Relaxed structures: I4/mcm CsN3(110) on C2/c VS4(11-1)

2 cells of CsN3(110) on 1 of VS4(11-1), with [001] along [1-10]; the film is strained by +3.5% and −2.7% in the plane and −1.4% along its normal. The learned potential PET-MAD placed the film on the substrate, for up to three pairs of terminations. DFT then relaxed up to 6 Å on each side of the interface, with the rest of the substrate held and the rest of the film rigid, and the same atoms of each slab alone.

The interface (16 Cs, 48 N, 64 S and 16 V atoms), relaxed in r2SCAN+rVV10:
144
Lattice="8.1908 0 0 0.3857 9.0158 0 0 0 53.76" pbc="T T F"
S 1.699 1.77 6.846
S 8.234 4.47 6.852
S 4.492 8.752 6.877
S 3.173 3.031 7.433
S 5.238 5.632 7.491
S 7.129 3.146 7.916
S 3.028 7.844 7.947
S 7.676 7.788 7.956
V 2.952 1.054 8.727
V 1.176 3.146 8.711
V 7.258 5.567 8.718
V 5.439 7.631 8.74
S 5.195 1.031 9.522
S 1.483 5.374 9.496
S 5.028 5.406 9.495
S 0.947 1.178 10.012
S 7.475 7.574 9.962
S 2.447 2.432 10.579
S 8.229 4.449 10.575
S 4.455 8.747 10.596
S 5.953 3.006 12.406
S 3.532 5.01 12.402
S 1.911 7.703 12.392
S 5.022 6.271 12.942
S 7.114 8.906 13
S 0.982 2.04 13.518
S 4.524 2.079 13.484
S 0.79 6.423 13.473
V 6.931 1.88 14.266
V 4.821 4.316 14.264
V 3.043 6.401 14.253
V 0.933 8.836 14.252
S 7.073 4.293 15.044
S 3.339 8.638 15.034
S 6.882 8.676 14.999
S 0.749 1.81 15.518
S 2.841 4.446 15.575
S 5.952 3.013 16.126
S 4.332 5.707 16.115
S 1.911 7.71 16.112
S 3.461 1.954 18.016
S 7.888 6.273 18.03
S 5.467 8.276 18.026
S 6.571 0.521 18.567
S 0.473 3.157 18.624
S 2.339 0.674 19.097
S 2.917 5.306 19.143
S 6.459 5.345 19.108
V 4.592 0.651 19.878
V 2.482 3.087 19.876
V 0.675 5.146 19.89
V 6.756 7.582 19.888
S 0.24 2.927 20.623
S 4.889 2.888 20.658
S 0.818 7.559 20.669
S 2.684 5.077 21.142
S 4.777 7.712 21.199
S 3.46 1.96 21.736
S 7.887 6.279 21.75
S 6.266 8.973 21.74
S 1.164 0.474 23.63
S 5.295 5.198 23.633
S 6.925 2.493 23.662
S 0.246 3.774 24.116
S 2.304 6.372 24.375
S 4.783 8.551 24.667
S 4.227 3.932 24.794
S 8.341 8.618 24.798
V 0.083 1.863 25.498
V 6.506 3.93 25.49
V 4.381 6.375 25.508
V 2.58 8.428 25.512
S 2.364 1.852 26.154
S 6.821 6.194 26.163
S 2.18 6.254 26.403
S 4.635 8.42 26.689
S 6.356 2.016 26.883
S 7.851 3.31 27.34
S 1.315 0.621 27.371
S 5.447 5.321 27.363
Cs 3.069 3.445 29.262
Cs 7.332 7.993 29.278
N 1.168 5.764 29.884
N 4.849 1.084 30.015
N 1.134 5.73 31.064
N 4.919 1.127 31.192
N 0.416 0.136 31.42
N 0.913 1.201 31.393
N 1.407 2.268 31.383
N 4.731 4.614 31.399
N 5.222 5.683 31.392
N 5.713 6.751 31.399
N 1.099 5.695 32.239
N 4.989 1.169 32.367
Cs 7.154 3.42 33.193
Cs 3.246 7.922 33.186
Cs 3.046 3.451 33.785
Cs 7.348 7.942 33.796
N 0.927 1.164 34.518
N 5.215 5.672 34.518
N 4.085 0.475 35.694
N 0.927 1.184 35.693
N 5.013 1.171 35.702
N 5.97 1.853 35.7
N 8.373 4.983 35.694
N 1.111 5.679 35.702
N 5.215 5.692 35.693
N 2.067 6.361 35.7
N 0.926 1.172 36.884
N 5.215 5.68 36.884
Cs 3.077 3.422 37.813
Cs 7.365 7.93 37.813
Cs 7.166 3.422 38.12
Cs 3.263 7.93 38.12
N 5.022 1.164 39.049
N 1.12 5.672 39.049
N 8.18 0.475 40.225
N 0.918 1.171 40.234
N 5.023 1.184 40.224
N 1.874 1.853 40.231
N 4.277 4.983 40.225
N 1.12 5.692 40.224
N 5.206 5.679 40.234
N 6.162 6.361 40.231
N 5.022 1.172 41.415
N 1.119 5.68 41.415
Cs 7.157 3.437 42.231
Cs 3.254 7.945 42.231
Cs 3.061 3.423 42.737
Cs 7.349 7.931 42.737
N 0.907 1.18 43.654
N 5.196 5.688 43.654
N 4.546 0.107 44.62
N 5.02 1.183 44.635
N 5.491 2.258 44.642
N 0.644 4.615 44.62
N 1.117 5.691 44.635
N 1.588 6.766 44.642
N 0.88 1.189 44.829
N 5.169 5.697 44.829
N 0.852 1.195 46.006
N 5.14 5.703 46.006
Cs 7.14 3.486 46.821
Cs 3.237 7.994 46.821

The strained slab of I4/mcm CsN3(110) alone (16 Cs and 48 N atoms), relaxed in r2SCAN+rVV10:
64
Lattice="8.1908 0 0 0.3857 9.0158 0 0 0 30.72" pbc="T T F"
Cs 3.049 3.459 6.576
Cs 7.338 7.967 6.576
N 4.965 1.178 7.314
N 1.063 5.685 7.314
N 4.983 1.173 8.494
N 1.081 5.681 8.494
N 0.425 0.107 8.734
N 0.921 1.174 8.723
N 1.417 2.24 8.722
N 4.713 4.616 8.734
N 5.21 5.682 8.723
N 5.706 6.748 8.722
N 5.003 1.168 9.67
N 1.1 5.676 9.67
Cs 7.154 3.414 10.6
Cs 3.252 7.922 10.599
Cs 3.06 3.427 11.144
Cs 7.349 7.934 11.144
N 0.924 1.161 11.912
N 5.212 5.668 11.912
N 4.082 0.471 13.088
N 0.924 1.18 13.087
N 5.01 1.168 13.097
N 5.967 1.849 13.095
N 8.37 4.979 13.088
N 1.108 5.676 13.097
N 5.213 5.688 13.087
N 2.064 6.357 13.095
N 0.923 1.169 14.278
N 5.212 5.677 14.278
Cs 3.074 3.418 15.208
Cs 7.362 7.926 15.208
Cs 7.163 3.419 15.514
Cs 3.26 7.927 15.514
N 5.019 1.161 16.443
N 1.117 5.668 16.443
N 8.177 0.471 17.619
N 0.915 1.168 17.628
N 5.02 1.18 17.619
N 1.871 1.849 17.626
N 4.274 4.979 17.619
N 1.117 5.688 17.619
N 5.203 5.676 17.628
N 6.16 6.357 17.626
N 5.019 1.169 18.81
N 1.116 5.677 18.81
Cs 7.154 3.433 19.625
Cs 3.251 7.941 19.625
Cs 3.058 3.42 20.131
Cs 7.346 7.927 20.131
N 0.905 1.177 21.048
N 5.193 5.685 21.048
N 4.543 0.104 22.015
N 5.017 1.179 22.03
N 5.488 2.255 22.036
N 0.641 4.612 22.015
N 1.114 5.687 22.03
N 1.585 6.762 22.036
N 0.878 1.186 22.224
N 5.166 5.694 22.224
N 0.849 1.192 23.401
N 5.137 5.7 23.401
Cs 7.137 3.482 24.216
Cs 3.235 7.99 24.216
